Relaxed surfaces of RbO2Zr4N3 (P-3m1)

Miller indices refer to the conventional cell with roughly a = 3.2 Å, c = 14.7 Å. A slab's termination, or an adsorbate's site, needn't be the most stable one. Unless it was free, the lattice is the bulk crystal's, which may come from another functional.

A (0001) slab (6 N, 4 O, 2 Rb and 8 Zr atoms), relaxed in r2SCAN with the first 10 atoms held:
20
Lattice="3.2419 0 0 0 5.6151 0 0 0 30.5031" pbc="T T F"
N 0 0 12.435
N 1.621 2.808 12.435
Zr 0 1.872 13.859
Zr 1.621 4.679 13.859
N 0 0 15.252
N 1.621 2.808 15.252
Zr 1.621 0.936 16.644
Zr 0 3.743 16.644
N 0 0 18.068
N 1.621 2.808 18.068
Rb 0 0.043 8.001
O 0 1.845 10.115
O 1.621 4.709 10.067
Zr 0 3.733 11.227
Zr 1.621 0.945 11.265
Zr 0 1.862 19.238
Zr 1.621 4.689 19.276
O 1.621 0.962 20.388
O 0 3.714 20.436
Rb 1.621 2.764 22.502

A (0001) slab (3 N, 2 O, 1 Rb and 4 Zr atoms), relaxed in r2SCAN with the first 4 atoms held:
10
Lattice="3.2419 0 0 -1.621 2.8076 0 0 0 28.4043" pbc="T T F"
N 0 0 12.435
Zr 0 1.872 13.859
N 0 0 15.252
Zr 1.621 0.936 16.644
Rb 0 0 8.032
O 0 1.872 9.993
Zr 1.621 0.936 11.274
N 0 0 18.086
Zr 0 1.872 19.349
O 1.621 0.936 20.318
